Relaxed surfaces of FeRhSb6 (C2/m)

Miller indices refer to the conventional cell with roughly a = 13.1 Å, b = 9.3 Å, c = 9.3 Å, beta = 134.9°. A slab's termination, or an adsorbate's site, needn't be the most stable one. Unless it was free, the lattice is the bulk crystal's, which may come from another functional.

A (310) slab (8 Fe, 8 Rh and 48 Sb atoms, net moment 0.3 μB), relaxed in r2SCAN with the first 22 atoms held:
64
Lattice="9.2545 0 0 4.6555 14.6322 0 0 0 26.2238" pbc="T T F"
Fe 6.927 10.244 11.178
Rh 11.554 10.244 11.178
Sb 9.207 4.8 12.078
Sb 7.764 14.528 12.151
Sb 10.745 14.551 12.218
Sb 4.646 9.738 12.261
Sb 3.198 3.402 12.6
Sb 6.081 3.396 12.581
Rh 2.299 5.854 12.641
Fe 6.927 5.854 12.641
Sb 7.772 8.313 12.7
Sb 10.656 8.306 12.681
Sb 9.207 1.97 13.02
Sb 7.764 11.79 13.063
Sb 10.745 11.813 13.13
Sb 4.646 6.909 13.203
Rh 2.299 1.464 14.103
Fe 6.927 1.464 14.103
Sb 4.608 10.652 15.003
Sb 7.764 5.748 15.076
Sb 10.745 5.77 15.143
Sb 4.646 0.958 15.186
Sb 4.449 4.581 7.348
Rh 6.713 4.391 8.437
Fe 2.297 4.416 8.492
Sb 3.139 8.834 9.101
Sb 6.061 8.845 9.175
Sb 9.18 13.524 9.232
Sb 9.133 3.912 9.324
Sb 3.132 2.381 9.791
Sb 5.979 2.403 9.78
Sb 12.466 12.256 9.816
Fe 6.924 14.576 9.751
Rh 11.49 14.596 9.799
Sb 5.963 12.277 10.05
Sb 9.194 1.093 10.181
Sb 6.078 6.086 10.216
Sb 3.153 6.159 10.172
Sb 9.193 10.782 10.16
Sb 7.855 9.249 15.546
Sb 10.735 9.273 15.539
Rh 6.958 11.707 15.572
Fe 11.571 11.719 15.571
Sb 12.433 14.127 15.566
Sb 6.064 14.153 15.6
Sb 7.792 2.975 15.95
Sb 1.439 3.004 16.006
Sb 4.611 7.86 16.002
Sb 9.318 12.762 16.097
Rh 6.961 7.3 17.063
Fe 11.569 7.308 17.072
Sb 4.616 2.193 17.833
Sb 6.072 11.598 18.031
Sb 12.422 11.63 17.982
Sb 9.314 6.719 18.053
Sb 7.851 0.416 18.339
Sb 3.254 5.279 18.264
Sb 6.035 5.264 18.335
Sb 1.485 0.401 18.37
Fe 2.272 2.929 18.4
Rh 7.028 2.917 18.373
Sb 3.2 8.856 18.949
Sb 9.309 3.985 19.016
Sb 6.095 8.865 19.037

A (40-3) slab (8 Fe, 8 Rh and 48 Sb atoms), relaxed in r2SCAN with the first 22 atoms held:
64
Lattice="9.2547 0 0 -4.6273 14.5992 0 0 0 26.2645" pbc="T T F"
Fe -2.314 13.126 11.165
Fe 2.314 13.126 11.165
Sb 4.627 7.687 12.03
Sb 1.491 2.819 12.199
Sb 7.764 2.819 12.199
Sb 0 12.596 12.227
Sb -1.443 6.256 12.592
Sb 1.443 6.256 12.592
Rh -2.314 8.739 12.63
Rh 2.314 8.739 12.63
Sb -3.184 11.222 12.669
Sb 3.184 11.222 12.669
Sb 4.627 4.882 13.033
Sb 1.491 0.06 13.062
Sb 7.764 0.06 13.062
Sb 0 9.792 13.231
Fe 2.314 4.353 14.096
Fe 6.941 4.353 14.096
Sb 0 13.513 14.961
Sb 3.136 8.645 15.131
Sb 6.118 8.645 15.131
Sb 0 3.823 15.159
Sb 0 7.42 7.321
Fe -2.213 7.289 8.368
Fe 2.214 7.29 8.368
Sb 0 1.792 9.147
Sb -1.472 11.745 9.151
Sb 1.471 11.745 9.151
Sb 4.628 6.804 9.253
Rh 2.271 2.857 9.803
Rh 6.984 2.857 9.803
Sb -1.408 5.279 9.803
Sb 1.409 5.28 9.802
Sb 3.251 0.511 9.975
Sb 6.003 0.512 9.974
Sb 4.628 3.99 10.175
Sb -1.449 9.021 10.166
Sb 1.449 9.021 10.166
Sb 4.627 13.694 10.209
Sb -3.192 12.088 15.539
Sb 3.192 12.088 15.54
Sb 3.179 2.434 15.57
Sb 6.076 2.434 15.57
Rh -2.334 14.574 15.56
Rh 2.334 14.574 15.561
Sb 3.172 5.86 15.957
Sb 6.082 5.86 15.957
Sb 0 10.747 16.024
Sb 0 1.076 16.29
Fe -2.33 10.179 17.067
Fe 2.33 10.18 17.067
Sb 0 5.032 17.789
Sb -1.441 14.467 18.025
Sb 1.44 14.467 18.024
Sb 4.627 9.588 18.056
Sb 3.178 3.278 18.347
Sb 6.078 3.276 18.348
Sb -1.392 8.177 18.259
Sb 1.393 8.178 18.261
Rh 2.373 5.79 18.358
Rh 6.882 5.789 18.358
Sb 4.628 6.872 19.044
Sb -1.454 11.683 18.974
Sb 1.457 11.683 18.977

A (31-1) slab (6 Fe, 6 Rh and 36 Sb atoms, net moment 0.1 μB), relaxed in r2SCAN with the first 20 atoms held:
48
Lattice="7.997 0 0 -0.033 13.0879 0 0 0 25.5824" pbc="T T F"
Sb 5.319 8.742 10.843
Rh 3.999 0 10.955
Fe 3.982 6.544 10.955
Sb 2.645 4.346 11.066
Sb 0.973 9.785 11.618
Sb 6.291 12.093 11.604
Sb 4.371 2.242 12.285
Sb -0.003 1.048 12.767
Fe 6.66 3.279 12.847
Sb 2.643 7.748 12.798
Rh 6.643 9.823 12.847
Sb 5.325 5.509 12.927
Sb 2.646 11.897 12.895
Sb 0.952 4.315 13.408
Sb 6.995 7.552 14.089
Sb 4.316 9.86 14.075
Sb 2.677 2.211 14.628
Fe 1.34 0.013 14.739
Rh 1.324 6.557 14.739
Sb 7.967 10.904 14.85
Sb 5.127 10.598 7.122
Rh 6.576 6.518 7.305
Sb 3.529 3.385 7.738
Sb 0.796 5.499 7.813
Sb 6.951 8.749 8.414
Sb 0.337 12.062 8.627
Sb 5.203 1.506 9.065
Sb 5.237 5.406 9.096
Fe 1.324 9.743 9.056
Fe 5.852 12.17 9.051
Rh 1.345 3.339 9.159
Sb 2.286 7.406 9.288
Sb 3.633 10.78 9.596
Sb 1.654 0.98 10.261
Sb 6.995 3.423 10.297
Sb 6.424 3.282 15.411
Sb 3.64 5.521 15.408
Sb 1.554 8.757 16.188
Sb 3.051 12.244 16.444
Rh 4.035 3.203 16.495
Sb 5.376 7.728 16.547
Sb 0.035 1.208 16.582
Fe 3.936 9.871 16.605
Sb 0.16 5.289 16.727
Sb 6.275 10.727 17.301
Sb 4.883 1.009 17.55
Sb 1.824 3.192 17.854
Sb 7.604 8.246 18.287

A (010) slab (6 Fe, 6 Rh and 36 Sb atoms), relaxed in r2SCAN with the first 16 atoms held:
48
Lattice="9.2499 0 0 -0.0566 9.2543 0 0 0 26.7791" pbc="T T F"
Sb 3.106 3.217 11.797
Sb 6.084 3.154 11.797
Sb 6.087 6.037 11.797
Sb 3.109 6.1 11.797
Sb 9.205 1.49 13.24
Sb -0.012 7.764 13.24
Sb 6.07 0.028 13.288
Sb 3.123 9.227 13.288
Rh 2.298 2.314 14.111
Fe 6.923 2.314 14.111
Fe 2.27 6.941 14.111
Rh 6.895 6.941 14.111
Sb 7.777 4.599 14.934
Sb 1.417 4.655 14.934
Sb 4.641 3.137 14.982
Sb 4.552 6.117 14.982
Sb 1.502 1.529 7.079
Sb 7.692 7.724 7.079
Sb 7.856 1.355 7.284
Sb 1.338 7.899 7.285
Sb 4.633 3.209 8.662
Sb 4.559 6.044 8.668
Sb 7.852 4.586 9.056
Sb 1.34 4.669 9.061
Rh 2.3 2.319 9.482
Fe 6.907 2.325 9.452
Fe 2.286 6.93 9.453
Rh 6.893 6.936 9.482
Sb 6.063 0.026 10.283
Sb 9.21 1.467 10.279
Sb -0.018 7.788 10.279
Sb 3.129 9.229 10.283
Sb 1.463 1.419 16.388
Sb 7.783 1.463 16.357
Sb 1.41 7.791 16.357
Sb 7.731 7.836 16.388
Sb 4.618 3.159 17.93
Sb 1.41 4.635 17.927
Sb 7.783 4.62 17.927
Sb 4.575 6.096 17.93
Rh 2.249 2.258 18.631
Rh 6.944 6.996 18.631
Fe 6.965 2.263 18.663
Fe 2.228 6.992 18.663
Sb 6.007 0.022 19.261
Sb 3.185 9.233 19.261
Sb 9.22 1.457 19.55
Sb -0.027 7.797 19.552

A (20-1) slab (4 Fe, 4 Rh and 24 Sb atoms), relaxed in r2SCAN with the first 11 atoms held:
32
Lattice="7.997 0 0 -2.6419 7.548 0 0 0 26.4528" pbc="T T F"
Rh 3.999 0 11.639
Rh -1.321 3.774 11.639
Sb -0.969 6.361 11.575
Sb 6.324 1.187 11.702
Sb 2.679 2.004 12.72
Sb 4.349 4.357 12.72
Sb 7.994 0.002 13.732
Sb 0.003 3.843 13.914
Sb 1.729 6.276 13.914
Fe 1.34 1.886 14.92
Fe 4.018 5.66 14.92
Sb 5.448 0.026 7.133
Sb 7.131 2.399 7.132
Sb 2.608 3.825 7.581
Fe 1.346 1.935 8.434
Fe 3.974 5.641 8.434
Sb 3.788 1.149 9.229
Sb 5.522 3.595 9.229
Sb 0.001 0 9.498
Sb 1.007 3.227 10.658
Sb 2.642 5.531 10.658
Sb -1.699 5.077 15.913
Sb 0.002 7.474 15.913
Sb 2.759 3.716 16.113
Sb 0.056 1.724 17.157
Sb 3.747 6.925 17.157
Sb 4.581 2.424 17.922
Rh -1.281 3.801 18.043
Rh 1.344 7.501 18.043
Sb 1.011 4.956 18.2
Sb 1.736 0.548 19.241
Sb 5.411 5.729 19.241

A (31-3) slab (8 Fe, 8 Rh and 48 Sb atoms, net moment 0.7 μB), relaxed in r2SCAN with the first 26 atoms held:
64
Lattice="9.2499 0 0 -4.6533 14.6329 0 0 0 26.1448" pbc="T T F"
Sb 4.609 6.419 11.009
Sb 0.045 11.33 11.108
Sb -3.18 14.593 11.62
Sb 3.18 14.576 11.568
Sb 6.144 3.373 11.94
Sb 3.166 3.393 12
Fe 2.327 5.853 12.065
Rh 6.952 5.853 12.065
Sb 1.488 8.314 12.131
Sb -1.49 8.334 12.191
Sb 3.18 11.746 12.511
Sb -3.18 11.764 12.563
Sb 4.609 0.377 13.023
Sb 0.045 5.288 13.122
Fe 2.327 1.463 13.529
Rh 6.952 1.463 13.529
Sb -0.045 12.272 13.936
Sb 0.045 2.55 14.034
Sb 3.18 5.796 14.494
Sb 6.07 5.813 14.547
Sb -1.488 9.246 14.926
Sb 1.49 9.226 14.867
Fe -2.327 11.706 14.992
Rh 2.298 11.706 14.992
Sb -3.166 14.167 15.057
Sb 3.106 14.187 15.117
Sb 0.003 3.503 7.396
Fe 6.929 4.437 7.849
Rh 2.348 4.469 7.863
Sb 4.668 5.524 8.203
Sb -0.05 0.853 8.307
Sb -1.422 8.743 8.597
Sb 1.484 8.76 8.664
Sb -3.158 12.198 9.007
Sb 3.191 12.208 9.133
Rh 2.235 0.019 9.221
Sb 6.019 2.403 9.165
Sb 3.117 2.472 9.22
Fe 2.331 14.614 9.159
Sb -1.385 6.033 9.619
Sb 1.479 5.98 9.684
Sb -0.027 14.038 10.146
Sb 4.585 9.214 10.488
Rh -2.32 10.244 10.604
Fe 2.352 10.245 10.579
Sb 3.207 2.971 15.39
Sb 6.069 2.995 15.438
Sb 4.658 10.954 15.74
Sb -0.025 6.185 15.986
Fe -2.318 7.301 16.499
Rh 2.305 7.301 16.467
Sb 4.658 8.344 16.595
Sb 0.003 3.385 16.913
Sb -1.547 11.745 17.413
Sb 1.399 11.722 17.467
Sb 1.506 0.377 17.819
Rh 2.427 2.856 17.796
Sb 7.825 0.413 17.892
Fe 6.897 2.872 17.856
Sb 3.18 5.348 18.048
Sb 6.052 5.335 18.037
Sb -1.491 8.934 18.313
Sb 1.389 8.951 18.346
Sb 4.704 2.312 18.703

A (21-1) slab (8 Fe, 8 Rh and 48 Sb atoms, net moment 0.1 μB), relaxed in r2SCAN:
64
Lattice="13.0847 0 0 -6.5858 11.3103 0 0 0 25.1307" pbc="T T F"
Sb 2.303 7.721 7.259
Sb -2.302 11.066 7.263
Sb 4.834 9.298 7.548
Sb 7.429 3.091 8.046
Sb 0.163 5.087 8.109
Sb -4.336 8.933 8.176
Rh 3.344 1.744 8.637
Fe 9.706 1.985 8.737
Fe 0.128 7.618 8.684
Rh 6.483 7.626 8.662
Sb -0.046 10.19 8.791
Sb 4.163 6.562 9.062
Sb 11.561 0.298 9.189
Sb -1.929 3.916 9.736
Sb 7.574 5.461 9.716
Sb 2.194 3.807 9.838
Sb -2.271 7.7 9.77
Sb 5.5 1.961 9.927
Sb -4.409 11.215 9.97
Sb 1.077 6.867 10.948
Sb 6.508 8.778 10.934
Sb 8.775 1.18 10.963
Rh -3.273 5.67 11.155
Fe 13.029 0.031 11.256
Fe 3.307 5.677 11.256
Rh -0.072 11.272 11.254
Sb 0.095 2.613 11.501
Sb 5.482 4.355 11.585
Sb -2.347 10.037 11.619
Sb 8.762 3.683 12.504
Sb 4.415 7.563 12.539
Sb 1.036 9.288 12.539
Sb 10.862 0.078 12.626
Sb -1.083 5.784 12.592
Sb 8.623 7.509 12.592
Sb 2.3 5.035 13.512
Sb -5.528 10.716 13.546
Sb 6.444 1.148 13.63
Fe 6.595 3.73 13.874
Rh 0.025 3.799 13.877
Fe -3.354 9.395 13.875
Rh 3.226 9.402 13.976
Sb 10.848 2.581 14.167
Sb 6.53 6.293 14.197
Sb -1.124 8.205 14.183
Sb 1.039 1.8 15.204
Sb 4.362 3.856 15.16
Sb -2.241 11.265 15.293
Sb 2.224 7.371 15.361
Sb 5.464 9.61 15.415
Sb 1.882 11.155 15.395
Sb 8.063 3.464 15.942
Sb -4.21 8.51 16.069
Sb 0 4.881 16.34
Fe 9.918 1.777 16.394
Fe -0.175 7.453 16.447
Rh 3.195 2.017 16.494
Rh 6.555 7.446 16.468
Sb 4.29 6.138 16.955
Sb -0.209 9.984 17.021
Sb 12.195 0.671 17.084
Sb 8.204 5.773 17.583
Sb 2.255 4.006 17.867
Sb -2.35 7.351 17.871

A (40-3) slab (8 Fe, 8 Rh and 48 Sb atoms), relaxed in r2SCAN:
64
Lattice="9.2547 0 0 -4.6273 14.5992 0 0 0 26.0669" pbc="T T F"
Fe 6.715 4.456 7.612
Sb 4.299 3.771 8.135
Sb 1.486 8.839 8.146
Sb -1.453 8.948 8.091
Sb 4.646 13.512 8.09
Sb 1.501 2.45 8.697
Sb 7.82 2.405 8.712
Rh -2.378 14.572 8.794
Rh 2.405 14.552 8.792
Sb 1.492 6.061 9.032
Sb 1.404 12.219 8.953
Sb -1.358 12.251 8.969
Sb 4.641 1.018 9.087
Sb -1.399 6.233 9.052
Sb 4.648 10.822 9.189
Fe 2.369 10.244 10.119
Fe -2.308 10.266 10.134
Sb 4.623 4.771 10.826
Sb 0.032 9.672 11.124
Sb 3.172 14.516 11.208
Sb -3.17 14.556 11.197
Sb 1.459 3.379 11.489
Sb 7.817 3.374 11.482
Rh 2.322 5.866 11.514
Rh 6.953 5.868 11.496
Sb 3.209 8.331 11.603
Sb 6.08 8.344 11.61
Sb 4.643 1.934 11.86
Sb 0.017 6.904 12.135
Sb -3.132 11.789 12.074
Sb 3.159 11.763 12.062
Fe 2.33 1.478 13.038
Fe 6.957 1.469 13.03
Sb 0.016 10.642 13.935
Sb 3.159 5.783 14.007
Sb 6.123 5.757 13.994
Sb 0.015 1.012 14.208
Sb 3.209 9.216 14.466
Sb 6.08 9.202 14.459
Rh -2.302 11.678 14.572
Rh 2.322 11.68 14.554
Sb -1.438 14.173 14.586
Sb 1.459 14.167 14.579
Sb 3.172 3.03 14.86
Sb 6.084 2.989 14.871
Sb 0.032 7.874 14.946
Sb 4.623 12.776 15.242
Fe -2.308 7.281 15.935
Fe 2.369 7.302 15.949
Sb 4.648 6.723 16.877
Sb 0.014 1.927 16.982
Sb -1.4 11.315 17.017
Sb 1.492 11.485 17.036
Sb -1.358 5.294 17.098
Sb 1.404 5.327 17.116
Rh 2.405 2.994 17.276
Rh 6.876 2.974 17.273
Sb 3.193 0.542 17.356
Sb 6.128 0.497 17.371
Sb 1.489 8.706 17.924
Sb 4.298 13.772 17.934
Sb 4.646 4.034 17.978
Sb -1.45 8.599 17.976
Fe -2.539 13.092 18.457

A (011) slab (8 Fe, 8 Rh and 48 Sb atoms, net moment 2.4 μB), relaxed in r2SCAN:
64
Lattice="13.1246 0 0 6.5591 11.3221 0 0 0 24.9957" pbc="T T F"
Sb 11.711 5.837 7.349
Sb 9.006 3.919 7.392
Sb 8.814 7.161 7.434
Sb 7.692 0.628 8.03
Sb 15.298 6.354 8.034
Sb 6.536 10.016 8.057
Fe 9.885 1.866 8.619
Fe 3.268 1.88 8.704
Rh 6.586 7.501 8.678
Rh 13.091 7.571 8.657
Sb 11.938 3.411 8.797
Sb 6.815 4.904 8.856
Sb 10.717 8.623 8.92
Sb 5.634 1.78 9.739
Sb 15.311 4.002 9.719
Sb 8.597 11.167 9.744
Sb 17.331 7.438 9.801
Sb 14.206 9.648 9.817
Sb 17.699 11.219 9.805
Sb 8.8 2.455 10.885
Sb 13.116 6.374 10.862
Sb 7.611 8.16 10.882
Rh 13.107 3.791 11.148
Rh 6.568 3.757 11.199
Fe 9.836 9.423 11.187
Fe 16.406 9.43 11.186
Sb 13.225 1.183 11.447
Sb 4.244 4.998 11.489
Sb 12.017 10.797 11.493
Sb 8.826 0.031 12.518
Sb 10.858 3.726 12.477
Sb 7.664 5.743 12.479
Sb 10.985 7.517 12.477
Sb 15.258 7.562 12.518
Sb 5.454 9.337 12.516
Sb 6.458 2.575 13.549
Sb 14.226 4.282 13.503
Sb 8.874 10.081 13.507
Rh 13.115 0 13.796
Fe 9.837 5.65 13.809
Fe 3.282 5.656 13.809
Rh 13.136 11.288 13.848
Sb 10.883 1.302 14.11
Sb 5.507 6.92 14.113
Sb 13.127 8.705 14.133
Sb 8.544 3.86 15.19
Sb 12.037 5.432 15.179
Sb 8.911 7.641 15.194
Sb 14.05 1.978 15.257
Sb 4.521 3.912 15.252
Sb 10.932 11.078 15.276
Sb 15.526 6.456 16.075
Sb 6.303 10.175 16.14
Sb 7.746 0.347 16.198
Fe 3.291 1.877 16.291
Rh 13.151 7.508 16.338
Rh 6.532 7.578 16.317
Fe 9.798 1.891 16.376
Sb 6.582 5.063 16.939
Sb 11.991 3.129 16.966
Sb 10.944 8.725 16.962
Sb 17.429 7.918 17.562
Sb 14.531 9.242 17.647
Sb 17.236 11.16 17.603

A (001) slab (4 Fe, 4 Rh and 24 Sb atoms), relaxed in r2SCAN with the first 13 atoms held:
32
Lattice="8.0297 0 0 -2.6964 7.5634 0 0 0 26.3589" pbc="T T F"
Rh 1.337 1.888 11.456
Rh 4.004 5.67 11.456
Sb 3.671 1.249 12.495
Sb 5.39 3.686 12.495
Sb -2.64 7.524 12.667
Sb 0.956 3.223 13.692
Sb 2.619 5.581 13.692
Sb 6.324 1.203 14.722
Fe -1.343 3.778 14.718
Sb -0.98 6.353 14.713
Fe 1.324 7.56 14.718
Sb 2.725 1.975 15.743
Sb 4.388 4.333 15.743
Sb -0.168 1.874 7.205
Sb 3.513 7.092 7.205
Sb 4.306 2.626 8.084
Fe 3.976 0.084 8.308
Fe 6.589 3.79 8.307
Sb 0.617 5.227 8.527
Sb 1.604 0.629 9.172
Sb 5.28 5.841 9.172
Sb 2.575 3.846 10.164
Sb 5.365 0.102 10.452
Sb 7.039 2.476 10.452
Sb 7.977 0.037 16.85
Sb -0.144 3.928 17.013
Sb 1.585 6.38 17.013
Rh 1.399 1.939 17.884
Rh 3.976 5.594 17.884
Sb 2.611 3.82 18.958
Sb -1.766 5.125 19.067
Sb -0.087 7.506 19.067

A (100) slab (6 Fe, 6 Rh and 36 Sb atoms), relaxed in r2SCAN with the first 20 atoms held:
48
Lattice="9.2547 0 0 0 9.2545 0 0 0 28.2146" pbc="T T F"
Sb 1.443 3.165 11.795
Sb 7.812 3.165 11.795
Sb 1.443 6.146 11.866
Sb 7.812 6.146 11.866
Sb 3.136 0.009 13.276
Sb 6.118 0.009 13.276
Sb 4.627 3.254 13.329
Sb 4.627 6.138 13.309
Rh 2.314 2.356 14.143
Rh 6.941 2.356 14.143
Fe 2.314 6.983 14.143
Fe 6.941 6.983 14.143
Sb 0 1.458 14.956
Sb 1.491 4.703 15.01
Sb 7.764 4.703 15.01
Sb 0 7.829 14.977
Sb 3.184 7.821 16.42
Sb 6.07 7.821 16.42
Sb 3.184 1.547 16.491
Sb 6.07 1.547 16.491
Sb 3.216 1.114 7.369
Sb 6.028 1.118 7.367
Sb 4.641 7.574 7.707
Sb 1.467 4.547 8.687
Sb 7.789 4.548 8.683
Sb 0.001 7.824 8.892
Sb 0 1.34 9.162
Fe 2.294 2.289 9.498
Fe 6.961 2.29 9.498
Rh 2.362 6.906 9.492
Rh 6.895 6.907 9.492
Sb 4.627 3.087 10.321
Sb 3.144 0.01 10.359
Sb 6.112 0.011 10.358
Sb 4.628 5.939 10.378
Sb 0 1.356 17.848
Sb 1.467 4.651 18.02
Sb 7.788 4.651 18.02
Sb 0 7.791 18.011
Rh 2.374 7.019 18.69
Rh 6.88 7.019 18.69
Fe 2.222 2.298 18.843
Fe 7.033 2.298 18.844
Sb 4.627 3.233 19.333
Sb 4.627 5.977 19.277
Sb 3.181 0.046 19.619
Sb 6.074 0.045 19.62
Sb 0 2.753 20.345
